Relaxed structures from a DFT study of an N vacancy near the interface of Si2N2O on Si(001)

They can include metastable forms and reference structures, such as a clean host or a free molecule. Learned potentials proposed many of the starting structures, and made any amorphous part.

A periodic cell (H8N49O25Si161, net moment 1 μB), relaxed in r2SCAN:
243
Lattice="11.5491 0 0 0 11.5491 0 -0.0578 0.2343 28.0609" pbc="T T T"
N 11.251 0.25 0.164
N 8.12 0.329 0.228
N 3.442 3.329 0.342
Si 5.053 3.765 0.84
Si 5.944 7.728 0.793
Si 6.423 11.55 0.795
Si 1.317 0.337 0.895
Si 1.383 7.774 0.902
Si 10.509 7.825 1.003
Si 9.709 0.139 1.116
Si 1.999 4.021 1.137
Si 10.344 3.922 1.257
Si 1.891 9.821 2.04
Si 5.774 1.911 2.106
Si 5.665 5.768 2.104
Si 9.74 5.938 2.208
Si 5.954 9.666 2.15
Si 9.76 9.668 2.289
Si 9.665 2.043 2.442
Si 1.668 2.083 2.433
Si 1.941 5.994 2.363
Si 7.683 5.834 3.443
Si 3.89 9.786 3.399
Si 3.809 1.966 3.5
Si 7.631 2.041 3.582
Si 3.891 5.975 3.63
Si 7.792 9.633 3.603
Si 0.111 9.772 3.648
Si 0.013 5.884 3.71
Si 11.467 2.039 3.902
Si 3.86 0.082 4.894
Si 7.723 0.072 4.911
Si 3.862 3.941 4.857
Si 7.697 3.972 4.908
Si 7.708 7.715 4.934
Si 3.89 7.914 4.915
Si 0.042 7.838 5.014
Si 0.027 0.06 5.1
Si 11.534 4.008 5.103
Si 1.992 0.08 6.349
Si 5.787 0.086 6.265
Si 1.985 3.948 6.302
Si 5.765 3.968 6.252
Si 1.986 7.829 6.327
Si 5.79 7.824 6.309
Si 9.625 7.78 6.331
Si 9.599 0.069 6.353
Si 9.572 3.967 6.35
Si 5.786 2.038 7.612
Si 5.755 5.865 7.648
Si 1.963 2.031 7.664
Si 9.608 2.023 7.674
Si 1.976 5.864 7.65
Si 9.609 5.865 7.71
Si 1.965 9.724 7.714
Si 5.79 9.746 7.674
Si 9.591 9.703 7.709
Si 0.011 2.025 8.998
Si 3.881 2.046 9.008
Si 7.681 2.03 9.017
Si 0.035 5.822 8.998
Si 3.857 5.842 9.042
Si 7.669 5.854 9.04
Si 0.01 9.712 9.031
Si 3.882 9.736 9.065
Si 7.677 9.742 9.074
Si 0.026 7.742 10.333
Si 0.008 0.117 10.366
Si 7.679 0.144 10.415
Si 3.87 0.154 10.386
Si 0.018 3.917 10.406
Si 3.844 3.923 10.432
Si 7.682 3.92 10.42
Si 3.86 7.771 10.362
Si 7.663 7.782 10.372
Si 9.633 7.741 11.643
Si 9.636 0.123 11.727
Si 1.936 0.182 11.726
Si 5.749 7.737 11.732
Si 1.938 7.773 11.705
Si 5.755 0.151 11.788
Si 1.915 3.911 11.822
Si 5.758 3.894 11.802
Si 9.632 3.906 11.767
Si 9.64 9.671 12.945
Si 5.714 9.695 12.991
Si 1.921 9.76 12.954
Si 5.769 5.822 13.126
Si 1.938 5.881 13.121
Si 9.59 5.869 13.062
Si 9.674 1.993 13.18
Si 1.907 2.009 13.266
Si 5.741 2.027 13.267
Si 7.684 9.554 14.204
Si 3.788 9.711 14.335
Si 0.013 9.838 14.277
Si 11.506 5.994 14.392
Si 7.752 1.947 14.531
Si 3.869 5.804 14.51
Si 7.695 5.776 14.477
Si -0.018 2.045 14.69
Si 3.806 1.995 14.71
Si 7.668 11.377 15.592
Si 3.789 7.81 15.705
Si 7.607 7.755 15.722
Si -0.007 8.005 15.657
Si 0.01 4.188 15.848
Si 7.832 3.887 15.912
Si 3.809 11.451 15.907
Si 11.442 11.502 15.941
Si 3.823 4.006 16.086
Si 9.567 8.226 16.885
Si 5.854 10.69 16.887
Si 1.87 7.869 17.066
Si 5.656 8.171 17.051
Si 5.906 3.658 17.233
Si 1.834 11.108 17.241
Si 9.366 11.128 17.166
Si 9.745 4.409 17.321
Si 1.813 4.642 17.312
O 9.268 1.008 18.013
N 1.702 6.302 18.008
N 1.924 9.448 17.962
N 9.102 9.589 18.033
N 6.083 2.186 18.272
H 10.065 3.354 18.307
Si 9.766 6.576 18.429
O 5.308 7.245 18.407
O 1.503 3.505 18.475
N 1.925 0.656 18.591
N 6.307 4.676 18.631
Si 6.147 0.486 18.72
N 8.247 7.141 19.042
Si 1.72 2.201 19.402
Si 5.486 5.96 19.405
Si 8.289 8.834 19.438
Si 8.827 1.441 19.503
Si 6.63 3.252 19.527
N 11.019 7.04 19.604
N 4.841 11.198 19.583
Si 3.305 0.337 19.701
Si 1.109 6.55 19.652
Si 1.655 9.452 19.661
N 7.473 0.462 19.883
H 7.893 6.655 19.861
O 6.804 9.369 19.901
N 3.36 2.041 19.96
N 8.218 2.989 20.02
N 4.09 5.126 19.992
O 0.071 9.657 19.976
N 2.096 7.905 20.317
O 10.101 1.132 20.453
N 2.503 10.627 20.598
Si 4.095 3.402 20.664
Si 10.855 8.397 20.675
Si 5.493 9.989 20.717
N 1.31 5.306 20.757
O 6.271 6.453 20.798
N 0.781 2.486 20.904
O 5.686 3.113 20.859
N 9.231 8.755 20.891
Si 2.967 5.46 21.227
N 4.704 8.564 21.383
Si 7.458 0.308 21.601
Si 10.837 2.045 21.578
Si 8.411 3.203 21.747
O 10.022 3.46 21.811
Si 1.299 3.898 21.762
Si 3.056 8.111 21.792
N 3.017 3.867 21.863
N 5.986 11.102 21.977
Si 5.88 7.436 22.056
O 0.01 8.205 22.133
H 7.657 4.357 22.214
Si 2.407 10.76 22.271
N 8.648 10.906 22.312
Si 8.674 9.226 22.422
N 8.044 1.688 22.544
N 3.002 6.564 22.507
N 7.144 8.448 22.689
O 3.58 11.728 22.727
O 1.052 11.355 22.869
N 2.615 9.247 22.98
Si 5.106 0.288 23.218
N 10.767 1.383 23.179
Si 9.206 0.579 23.412
N 5.14 1.997 23.393
N 0.753 4.241 23.421
N 5.334 6.394 23.405
H 6.018 2.495 23.462
H 6.745 8.856 23.535
Si 11.122 8.093 23.693
O 7.928 6.088 23.827
N 9.745 9.112 23.834
Si 0.782 1.035 23.9
N 2.155 2.087 23.943
N 10.539 6.521 23.868
Si 3.743 5.946 23.97
Si 3.83 2.552 24.302
N 3.461 4.275 24.425
Si 11.283 5.121 24.405
Si 6.493 6.025 24.541
Si 1.849 3.645 24.629
Si 2.212 9.373 24.633
Si 9.199 6.06 24.782
N 0.878 8.248 24.824
N 5.407 11.275 24.803
Si 9.183 10.242 25.028
H 1.84 10.722 24.959
O 6.424 4.499 25.086
N 9.817 4.461 25.052
H 5.236 10.311 25.058
N 3.197 6.768 25.394
O 0.461 0.694 25.46
O 6.401 7.187 25.69
O 3.472 9.281 25.721
N 0.645 5.564 25.841
O 7.909 9.435 25.756
Si 1.498 7.004 25.852
N 4.038 1.972 25.961
Si 5.33 0.845 26.104
O 8.897 6.941 26.118
N 6.665 1.903 26.156
N 9.673 1.759 26.286
N 1.585 3.237 26.3
O 10.183 10.583 26.259
Si 6.645 3.619 26.428
Si 7.648 7.959 26.406
Si 10.835 0.517 26.54
Si 9.668 3.515 26.456
Si 3.547 7.929 26.634
Si 8.121 1.743 27.039
Si 2.879 2.42 27.131
N 8.153 3.531 27.205
Si 0.779 4.446 27.201
O 5.644 4.329 27.449
N 1.98 7.682 27.372
O 5.405 11.575 27.523
N 10.737 4.055 27.654
O 4.691 8.025 27.733
H 10.016 8.174 27.661
O 2.33 1.016 27.789
O 7.296 8.036 27.982

A periodic cell (H8N49O25Si161, charge +1), relaxed in HSE06:
243
Lattice="11.5491 0 0 0 11.5491 0 -0.0578 0.2343 28.0609" pbc="T T T"
N 11.26 0.236 0.161
N 8.139 0.289 0.28
N 3.51 3.351 0.33
Si 9.588 3.828 0.805
Si 5.917 7.719 0.791
Si 6.421 11.553 0.836
Si 1.336 0.339 0.885
Si 1.356 7.766 0.889
Si 5.071 3.782 0.963
Si 10.471 7.795 0.984
Si 9.743 0.095 1.149
Si 2.079 4.032 1.124
Si 1.868 9.812 2.031
Si 9.625 5.857 2.086
Si 5.764 1.893 2.167
Si 5.607 5.802 2.178
Si 5.926 9.653 2.153
Si 9.746 9.624 2.301
Si 1.664 2.098 2.404
Si 9.604 2.05 2.393
Si 1.931 5.995 2.353
Si 3.858 9.777 3.399
Si 3.777 1.965 3.52
Si 7.646 5.822 3.457
Si 7.619 2.013 3.62
Si 11.491 5.787 3.601
Si 7.768 9.62 3.602
Si 0.095 9.75 3.638
Si 3.835 5.985 3.682
Si 11.432 2.081 3.835
Si 7.696 0.044 4.928
Si 3.82 0.071 4.896
Si 3.833 3.935 4.875
Si 7.674 3.958 4.92
Si 7.683 7.705 4.935
Si 11.536 7.772 4.933
Si 3.847 7.926 4.938
Si 11.525 0.077 5.041
Si 11.5 4 5.099
Si 1.934 0.082 6.322
Si 5.752 0.074 6.266
Si 9.581 0.06 6.346
Si 1.95 3.938 6.303
Si 5.741 3.956 6.26
Si 1.919 7.797 6.298
Si 5.761 7.811 6.31
Si 9.606 7.758 6.312
Si 9.546 3.957 6.356
Si 5.761 2.024 7.614
Si 1.946 5.852 7.648
Si 1.928 2.019 7.659
Si 9.585 2.01 7.674
Si 5.733 5.855 7.652
Si 9.588 5.856 7.71
Si 1.902 9.71 7.676
Si 5.763 9.733 7.671
Si 9.579 9.687 7.693
Si -0.014 2.014 9.001
Si 3.85 2.034 9
Si 7.658 2.018 9.016
Si 0.011 5.811 9
Si 3.83 5.831 9.038
Si 7.649 5.845 9.039
Si -0.019 9.701 9.032
Si 3.834 9.72 9.031
Si 7.66 9.73 9.059
Si 0.007 7.732 10.333
Si 3.832 7.766 10.348
Si -0.014 0.106 10.366
Si 3.841 0.135 10.367
Si 7.664 0.128 10.408
Si -0.003 3.906 10.407
Si 3.82 3.91 10.426
Si 7.664 3.909 10.418
Si 7.646 7.775 10.366
Si 9.616 7.732 11.642
Si 9.618 0.112 11.726
Si 1.917 0.17 11.721
Si 5.726 7.735 11.716
Si 1.92 7.762 11.702
Si 5.731 0.136 11.77
Si 1.897 3.9 11.82
Si 5.737 3.885 11.794
Si 9.615 3.896 11.768
Si 9.631 9.661 12.946
Si 1.91 9.749 12.951
Si 5.699 9.688 12.985
Si 5.75 5.819 13.111
Si 1.925 5.871 13.119
Si 9.578 5.861 13.061
Si 9.661 1.982 13.178
Si 1.893 1.995 13.261
Si 5.724 2.013 13.253
Si 7.672 9.549 14.196
Si 3.777 9.7 14.333
Si 0.006 9.829 14.276
Si 11.496 5.988 14.393
Si 7.736 1.94 14.521
Si 3.858 5.796 14.505
Si 7.676 5.775 14.463
Si -0.028 2.032 14.688
Si 3.795 1.981 14.702
Si 7.661 11.369 15.586
Si 3.781 7.803 15.705
Si 7.599 7.751 15.713
Si -0.009 7.999 15.66
Si 0.006 4.177 15.845
Si 7.818 3.886 15.894
Si 3.802 11.438 15.905
Si 11.441 11.488 15.943
Si 3.821 3.993 16.076
Si 9.557 8.225 16.877
Si 5.851 10.676 16.884
Si 5.655 8.161 17.044
Si 1.868 7.861 17.075
Si 5.907 3.642 17.231
Si 9.364 11.119 17.158
Si 9.732 4.412 17.299
Si 1.814 4.629 17.309
Si 1.837 11.092 17.253
O 9.277 0.993 18.015
N 1.711 6.289 18.008
N 1.929 9.439 17.979
N 9.102 9.583 18.024
N 6.093 2.174 18.272
H 10.022 3.356 18.291
Si 9.77 6.575 18.415
O 5.32 7.228 18.398
O 1.517 3.484 18.47
N 1.942 0.638 18.608
N 6.31 4.658 18.63
Si 6.159 0.474 18.718
N 8.255 7.137 19.038
Si 1.735 2.191 19.407
Si 5.492 5.946 19.397
Si 8.297 8.828 19.429
Si 8.836 1.431 19.499
Si 6.637 3.237 19.526
Si 1.121 6.542 19.647
N 11.033 7.035 19.585
N 4.861 11.193 19.59
Si 3.323 0.328 19.703
Si 1.679 9.449 19.682
N 7.484 0.453 19.882
H 7.897 6.652 19.854
O 6.818 9.366 19.91
N 3.37 2.03 19.974
N 8.227 2.976 20.021
N 4.098 5.111 19.987
O 0.101 9.652 20.015
N 2.113 7.892 20.32
O 10.11 1.131 20.455
N 2.552 10.618 20.627
Si 4.106 3.4 20.658
Si 10.868 8.379 20.665
Si 5.508 9.986 20.725
N 1.325 5.302 20.762
O 6.263 6.442 20.797
N 0.795 2.484 20.909
O 5.694 3.106 20.859
N 9.246 8.746 20.878
Si 2.982 5.456 21.222
N 4.716 8.565 21.405
Si 7.479 0.293 21.593
Si 10.85 2.041 21.573
Si 8.426 3.181 21.742
O 10.033 3.449 21.816
Si 1.318 3.894 21.762
Si 3.066 8.105 21.79
N 3.034 3.865 21.868
N 6.004 11.102 21.987
Si 5.886 7.421 22.054
O -0.002 8.142 22.127
H 7.665 4.324 22.228
Si 2.45 10.749 22.301
N 8.662 10.885 22.309
Si 8.684 9.205 22.406
N 8.07 1.665 22.543
N 3.039 6.557 22.501
N 7.157 8.428 22.681
O 1.1 11.387 22.86
O 3.626 11.644 22.886
N 2.582 9.217 22.98
N 10.787 1.373 23.176
Si 5.173 0.294 23.253
Si 9.235 0.556 23.388
N 5.161 2.006 23.395
H 6.018 2.538 23.366
N 0.776 4.239 23.435
N 5.355 6.369 23.424
H 6.759 8.839 23.523
Si 11.122 8.06 23.683
O 7.935 6.079 23.824
N 9.752 9.084 23.82
Si 0.809 1.048 23.894
N 10.536 6.494 23.897
N 2.18 2.099 23.964
Si 3.756 5.947 23.969
Si 3.851 2.562 24.293
N 3.488 4.282 24.433
Si 11.296 5.104 24.413
Si 1.878 3.657 24.645
Si 6.518 6.075 24.573
Si 2.186 9.341 24.63
Si 9.194 6.035 24.788
N 0.867 8.204 24.821
N 5.595 11.373 24.845
N 9.812 4.42 25.034
Si 9.224 10.226 25.008
H 1.746 10.669 24.962
H 5.535 10.408 25.138
O 6.557 4.609 25.289
N 3.19 6.765 25.393
O 0.473 0.737 25.463
O 6.408 7.289 25.654
O 3.448 9.287 25.716
O 7.979 9.435 25.797
N 0.634 5.537 25.869
Si 1.494 6.98 25.853
N 4.094 2.012 25.962
Si 5.42 0.949 26.126
O 8.866 6.876 26.145
O 10.246 10.553 26.228
N 9.658 1.71 26.279
N 6.748 2.048 26.304
N 1.623 3.248 26.322
Si 9.783 3.433 26.384
Si 7.668 7.967 26.425
Si 10.864 0.481 26.535
Si 6.755 3.731 26.618
Si 3.53 7.937 26.625
Si 8.178 1.704 27.142
Si 2.924 2.429 27.136
Si 0.798 4.43 27.236
N 8.339 3.561 27.439
N 1.966 7.671 27.369
O 5.46 11.654 27.527
H 9.993 8.214 27.644
N 10.765 3.974 27.653
O 5.828 4.443 27.677
O 4.675 8.011 27.725
O 2.362 1.032 27.795
O 7.279 8.005 27.993

A periodic cell (H8N49O25Si161, charge +1), relaxed in HSE06:
243
Lattice="11.5491 0 0 0 11.5491 0 -0.0578 0.2343 28.0609" pbc="T T T"
N 11.216 0.011 0.071
O 7.357 7.6 0.061
N 8.117 0.256 0.245
N 3.493 3.293 0.333
Si 1.283 0.246 0.814
Si 9.577 3.826 0.806
Si 5.899 7.646 0.85
Si 6.407 11.519 0.811
Si 1.367 7.727 0.917
Si 5.051 3.727 0.975
Si 10.481 7.765 1.018
Si 9.72 0.029 1.101
Si 2.069 3.984 1.131
Si 1.86 9.778 2.036
Si 9.6 5.835 2.103
Si 5.914 9.622 2.148
Si 5.75 1.841 2.168
Si 5.565 5.739 2.217
Si 9.608 2.004 2.346
Si 9.721 9.597 2.313
Si 1.616 2.023 2.356
Si 1.918 5.942 2.369
Si 3.85 9.748 3.401
Si 3.74 1.915 3.493
Si 7.622 5.793 3.47
Si 7.623 1.973 3.595
Si 11.471 5.759 3.609
Si 7.746 9.591 3.611
Si 0.079 9.731 3.637
Si 3.805 5.941 3.715
Si 11.412 2.045 3.819
Si 3.804 0.043 4.896
Si 3.804 3.881 4.874
Si 7.667 3.916 4.91
Si 7.661 7.678 4.943
Si 11.521 7.75 4.932
Si 3.831 7.899 4.943
Si 7.686 11.57 4.926
Si 11.511 0.054 5.043
Si 11.484 3.961 5.092
Si 5.726 3.918 6.247
Si 1.92 0.061 6.323
Si 5.74 0.056 6.261
Si 1.93 3.905 6.306
Si 9.591 7.737 6.311
Si 1.902 7.779 6.301
Si 5.743 7.788 6.316
Si 9.568 11.587 6.348
Si 9.534 3.927 6.353
Si 5.75 2.001 7.617
Si 1.932 5.829 7.642
Si 5.719 5.824 7.642
Si 1.914 1.994 7.667
Si 9.573 1.987 7.678
Si 9.576 5.832 7.703
Si 1.888 9.692 7.679
Si 5.751 9.717 7.669
Si 9.567 9.667 7.693
Si 3.84 2.019 9.004
Si 7.647 2.002 9.019
Si 11.521 1.998 9.006
Si -0.001 5.794 8.995
Si 3.819 5.811 9.031
Si 7.636 5.826 9.032
Si 3.824 9.709 9.031
Si 11.517 9.689 9.032
Si 7.648 9.718 9.058
Si -0.003 7.719 10.325
Si 3.825 7.751 10.339
Si 3.833 0.122 10.372
Si 7.654 0.115 10.411
Si 11.524 0.092 10.37
Si -0.013 3.895 10.407
Si 3.812 3.898 10.427
Si 7.655 3.898 10.418
Si 7.636 7.761 10.358
Si 9.607 7.726 11.634
Si 9.608 0.106 11.731
Si 1.908 0.163 11.723
Si 5.718 7.726 11.71
Si 1.912 7.756 11.69
Si 5.724 0.128 11.775
Si 1.888 3.896 11.82
Si 5.731 3.88 11.797
Si 9.606 3.892 11.769
Si 1.904 9.739 12.947
Si 9.626 9.652 12.944
Si 5.694 9.676 12.984
Si 5.749 5.819 13.113
Si 1.918 5.874 13.11
Si 9.573 5.862 13.058
Si 9.655 1.98 13.181
Si 1.885 1.994 13.26
Si 5.72 2.009 13.256
Si 7.668 9.537 14.194
Si 3.77 9.698 14.33
Si 0.002 9.826 14.273
Si 11.493 5.998 14.386
Si 7.733 1.941 14.527
Si 3.85 5.811 14.496
Si 7.678 5.783 14.466
Si 3.786 1.987 14.699
Si 11.516 2.038 14.691
Si 7.662 11.361 15.577
Si 3.78 7.81 15.714
Si 7.604 7.756 15.73
Si -0.015 8.004 15.666
Si 0.004 4.194 15.839
Si 7.822 3.897 15.896
Si 3.792 11.442 15.895
Si 11.443 11.489 15.938
Si 3.807 4.013 16.058
Si 9.561 8.231 16.905
Si 5.842 10.69 16.867
Si 1.863 7.875 17.08
Si 5.656 8.181 17.052
Si 9.367 11.114 17.149
Si 5.888 3.687 17.204
Si 9.74 4.429 17.306
Si 1.811 4.653 17.303
Si 1.835 11.102 17.257
O 9.28 1.018 17.955
N 1.709 6.308 18.017
N 1.918 9.45 17.988
N 9.116 9.594 18.052
N 6.064 2.21 18.234
H 10.078 3.359 18.267
O 5.331 7.278 18.427
O 1.527 3.506 18.461
Si 9.785 6.588 18.451
N 1.953 0.658 18.605
N 6.295 4.701 18.608
Si 6.146 0.511 18.68
N 8.277 7.154 19.086
Si 8.844 1.485 19.428
Si 1.757 2.215 19.395
Si 5.509 5.988 19.415
Si 6.629 3.268 19.478
Si 8.325 8.847 19.476
N 11.047 7.046 19.625
N 4.871 11.216 19.58
Si 3.332 0.346 19.703
Si 1.139 6.559 19.664
Si 1.683 9.459 19.694
N 7.488 0.509 19.817
N 8.239 3.04 19.917
H 7.933 6.674 19.911
O 6.848 9.405 19.936
N 3.388 2.053 19.964
N 4.122 5.139 20
O 0.11 9.653 20.054
N 2.133 7.908 20.337
O 10.132 1.211 20.374
N 2.561 10.631 20.623
Si 4.127 3.421 20.652
Si 10.876 8.385 20.715
Si 5.526 10.025 20.726
O 5.719 3.122 20.834
N 1.359 5.321 20.774
O 6.272 6.487 20.828
N 0.831 2.512 20.9
N 9.256 8.752 20.944
Si 3.012 5.477 21.238
N 4.744 8.611 21.429
Si 7.487 0.347 21.519
Si 10.861 2.108 21.509
Si 8.441 3.28 21.624
O 10.05 3.524 21.728
Si 1.352 3.912 21.768
Si 3.095 8.129 21.802
N 3.067 3.88 21.876
N 6.031 11.156 21.969
H 7.701 4.441 22.102
Si 5.924 7.481 22.091
O -0.001 8.161 22.184
N 8.731 10.981 22.207
Si 2.449 10.768 22.297
N 8.056 1.773 22.416
N 3.079 6.578 22.513
Si 8.717 9.313 22.464
N 7.192 8.503 22.742
O 1.087 11.404 22.83
O 3.633 11.677 22.843
N 2.597 9.239 22.992
N 10.773 1.443 23.117
Si 5.176 0.318 23.241
Si 9.198 0.718 23.233
H 5.997 2.587 23.308
N 5.164 2.028 23.406
N 0.792 4.273 23.426
N 5.385 6.438 23.474
H 6.78 8.892 23.587
Si 11.124 8.11 23.742
Si 0.779 1.06 23.861
O 7.964 6.096 23.859
N 9.8 9.206 23.912
N 2.154 2.111 23.968
Si 3.783 5.966 23.986
N 10.541 6.54 23.971
Si 3.84 2.572 24.294
N 3.486 4.295 24.444
Si 11.319 5.13 24.415
Si 6.553 6.148 24.62
Si 2.222 9.369 24.647
Si 1.87 3.676 24.656
O 8.728 11.592 24.655
Si 9.211 5.997 24.836
N 5.54 11.368 24.836
N 0.883 8.252 24.871
H 1.83 10.721 24.941
N 9.856 4.394 25.028
H 5.385 10.414 25.132
O 6.553 4.685 25.345
Si 9.391 10.216 25.287
O 0.386 0.631 25.388
N 3.209 6.785 25.404
O 6.51 7.396 25.674
O 3.467 9.298 25.753
N 0.678 5.54 25.865
Si 1.517 6.995 25.87
N 4.076 2.009 25.955
Si 5.414 0.957 26.11
O 8.273 9.368 26.161
N 6.741 2.064 26.294
N 1.595 3.229 26.322
O 8.886 6.733 26.252
Si 10.749 0.313 26.435
N 9.704 1.723 26.376
Si 9.812 3.428 26.405
Si 6.756 3.746 26.633
Si 7.769 7.887 26.582
Si 3.55 7.939 26.651
Si 8.177 1.704 27.128
Si 2.893 2.392 27.125
Si 0.806 4.435 27.243
N 8.342 3.567 27.438
N 1.989 7.662 27.395
O 5.44 11.654 27.507
O 2.317 0.981 27.748
N 10.763 4.036 27.669
O 5.82 4.42 27.71
O 4.713 7.98 27.73
H 10.029 8.204 27.668

A periodic cell (H8N49O25Si161, net moment 1 μB), relaxed in HSE06:
243
Lattice="11.5491 0 0 0 11.5491 0 -0.0578 0.2343 28.0609" pbc="T T T"
N 8.156 0.042 0.069
N 11.289 0.225 0.127
O 7.324 7.418 0.139
N 3.48 3.312 0.35
Si 9.498 3.813 0.657
Si 6.493 11.466 0.736
Si 1.342 0.323 0.867
Si 5.084 3.644 0.917
Si 5.853 7.603 0.872
Si 1.346 7.744 0.917
Si 9.695 0.069 1.014
Si 10.461 7.773 1.002
Si 2.048 3.995 1.123
Si 9.622 5.8 2.035
Si 1.867 9.795 2.034
Si 5.929 9.611 2.122
Si 5.774 1.784 2.15
Si 5.564 5.669 2.17
Si 9.521 2.033 2.265
Si 9.756 9.642 2.268
Si 1.65 2.064 2.401
Si 1.907 5.95 2.359
Si 7.64 5.777 3.415
Si 3.867 9.736 3.384
Si 3.772 1.894 3.501
Si 7.612 1.969 3.599
Si 11.457 5.746 3.583
Si 7.773 9.595 3.571
Si 0.085 9.725 3.63
Si 3.812 5.895 3.683
Si 11.352 2.031 3.751
Si 3.814 3.86 4.875
Si 7.661 3.922 4.893
Si 7.679 7.67 4.895
Si 11.524 7.736 4.912
Si 3.849 7.869 4.907
Si 3.807 11.571 4.894
Si 7.687 11.56 4.913
Si 11.501 0.061 5.015
Si 11.469 3.936 5.054
Si 5.732 3.924 6.246
Si 1.911 0.058 6.304
Si 1.917 3.885 6.28
Si 9.531 3.926 6.336
Si 9.594 7.732 6.291
Si 1.913 7.763 6.271
Si 5.761 7.784 6.284
Si 5.745 11.598 6.254
Si 9.568 11.584 6.335
Si 5.753 2 7.608
Si 1.932 5.816 7.619
Si 5.727 5.831 7.632
Si 1.913 1.987 7.657
Si 9.572 1.987 7.665
Si 9.579 5.83 7.69
Si 1.889 9.682 7.653
Si 5.756 9.709 7.654
Si 9.569 9.662 7.678
Si 3.842 2.02 8.995
Si 7.649 2.004 9.013
Si 11.521 1.998 8.998
Si 0.003 5.796 8.984
Si 3.818 5.813 9.014
Si 7.642 5.831 9.025
Si 3.824 9.709 9.013
Si 7.651 9.717 9.047
Si 11.521 9.684 9.017
Si 0 7.72 10.32
Si 3.823 7.754 10.328
Si 3.834 0.122 10.364
Si 7.656 0.116 10.404
Si 11.527 0.09 10.36
Si -0.009 3.898 10.4
Si 3.815 3.904 10.418
Si 7.657 3.902 10.413
Si 7.641 7.765 10.353
Si 9.61 7.735 11.632
Si 9.611 0.111 11.725
Si 1.909 0.169 11.72
Si 5.719 7.732 11.702
Si 1.915 7.766 11.689
Si 5.726 0.133 11.772
Si 1.892 3.905 11.816
Si 5.732 3.888 11.793
Si 9.609 3.9 11.764
Si 9.627 9.662 12.944
Si 1.906 9.749 12.952
Si 5.696 9.68 12.985
Si 5.751 5.83 13.111
Si 1.922 5.885 13.111
Si 9.574 5.871 13.056
Si 9.659 1.989 13.176
Si 1.888 2.004 13.26
Si 5.721 2.019 13.255
Si 7.671 9.548 14.199
Si 3.775 9.711 14.337
Si 0.001 9.844 14.279
Si 11.494 6.019 14.384
Si 7.738 1.954 14.526
Si 3.856 5.828 14.5
Si 7.68 5.792 14.469
Si 3.789 2.001 14.706
Si -0.031 2.06 14.693
Si 7.663 11.375 15.58
Si 3.774 7.826 15.726
Si 7.606 7.765 15.736
Si -0.025 8.022 15.672
Si 0.003 4.225 15.845
Si 7.831 3.907 15.902
Si 3.804 11.454 15.907
Si 11.448 11.512 15.943
Si 3.813 4.033 16.068
Si 9.556 8.243 16.928
Si 5.857 10.709 16.895
Si 1.848 7.899 17.091
Si 5.659 8.199 17.056
Si 5.901 3.688 17.216
Si 9.368 11.133 17.152
Si 9.745 4.459 17.326
Si 1.81 4.694 17.309
Si 1.841 11.123 17.264
O 9.273 1.024 17.975
N 1.677 6.345 18.036
N 1.9 9.472 17.997
N 9.108 9.619 18.056
N 6.09 2.213 18.254
H 10.099 3.374 18.263
O 1.542 3.53 18.447
O 5.34 7.288 18.423
Si 9.781 6.623 18.502
N 1.971 0.684 18.604
N 6.315 4.715 18.608
Si 6.172 0.517 18.727
N 8.281 7.203 19.136
Si 1.789 2.247 19.385
Si 5.518 6 19.414
Si 8.86 1.487 19.458
Si 6.655 3.287 19.485
Si 8.315 8.902 19.497
N 4.878 11.233 19.603
Si 3.341 0.366 19.716
Si 1.119 6.598 19.697
N 11.024 7.093 19.689
Si 1.668 9.483 19.704
N 7.517 0.511 19.882
N 3.418 2.079 19.949
N 8.267 3.055 19.903
O 6.824 9.417 19.942
N 4.126 5.154 19.977
H 7.921 6.732 19.959
O 0.102 9.689 20.082
O 10.158 1.214 20.392
N 2.114 7.939 20.358
N 2.551 10.651 20.619
Si 4.151 3.444 20.652
O 5.744 3.155 20.838
N 1.37 5.344 20.775
O 6.259 6.497 20.833
Si 10.842 8.453 20.772
Si 5.528 10.044 20.758
N 0.873 2.543 20.877
N 9.231 8.902 20.966
Si 3.028 5.503 21.226
Si 10.908 2.15 21.485
N 4.742 8.624 21.454
Si 7.503 0.409 21.604
Si 8.493 3.345 21.6
O 10.105 3.576 21.665
Si 1.38 3.937 21.775
Si 3.091 8.153 21.817
N 3.094 3.911 21.869
H 7.765 4.528 22.035
N 6.042 11.181 21.983
Si 5.909 7.462 22.124
O 11.448 8.243 22.265
Si 2.434 10.776 22.297
N 8.119 1.856 22.419
N 8.666 11.044 22.442
N 3.092 6.6 22.506
Si 8.663 9.344 22.529
N 7.181 8.459 22.771
O 3.626 11.71 22.769
O 1.093 11.427 22.85
N 2.574 9.254 23.004
N 10.871 1.544 23.096
Si 5.148 0.311 23.24
Si 9.285 0.852 23.332
N 5.2 2.019 23.406
H 6.079 2.513 23.443
N 0.835 4.309 23.427
N 5.391 6.383 23.488
H 6.903 8.615 23.738
Si 11.005 8.123 23.828
Si 0.852 1.125 23.851
N 2.233 2.152 23.932
O 7.926 5.996 23.911
Si 3.776 5.987 23.991
N 10.49 6.516 24
N 9.633 9.19 23.995
Si 3.903 2.608 24.311
N 3.525 4.322 24.445
Si 11.312 5.11 24.423
Si 1.915 3.698 24.647
Si 6.503 5.868 24.637
Si 2.149 9.354 24.657
N 5.432 11.286 24.821
Si 9.19 5.888 24.868
N 0.83 8.226 24.882
N 9.884 4.303 24.991
H 1.729 10.691 24.96
H 5.124 10.36 25.092
O 6.524 4.345 25.206
O 0.53 0.75 25.404
N 3.17 6.799 25.395
Si 9.008 10.143 25.38
O 6.402 6.957 25.847
O 3.413 9.301 25.753
N 0.642 5.523 25.892
Si 1.477 6.98 25.886
N 4.128 2.032 25.968
Si 5.397 0.898 26.083
N 6.873 1.804 26.099
O 7.982 9.09 26.117
N 9.679 1.591 26.188
O 10.365 10.493 26.23
N 1.654 3.24 26.301
O 8.889 6.598 26.299
Si 8.193 0.718 26.405
Si 9.725 3.302 26.37
Si 10.947 0.455 26.494
Si 6.874 3.477 26.565
Si 7.659 7.606 26.642
Si 3.519 7.942 26.653
Si 2.932 2.416 27.13
Si 0.764 4.364 27.23
N 8.366 3.775 27.315
N 1.97 7.653 27.403
O 5.421 11.625 27.498
N 10.779 3.801 27.628
O 5.796 4.06 27.577
O 4.694 8.014 27.725
H 9.997 8.184 27.654
O 2.368 1.007 27.77
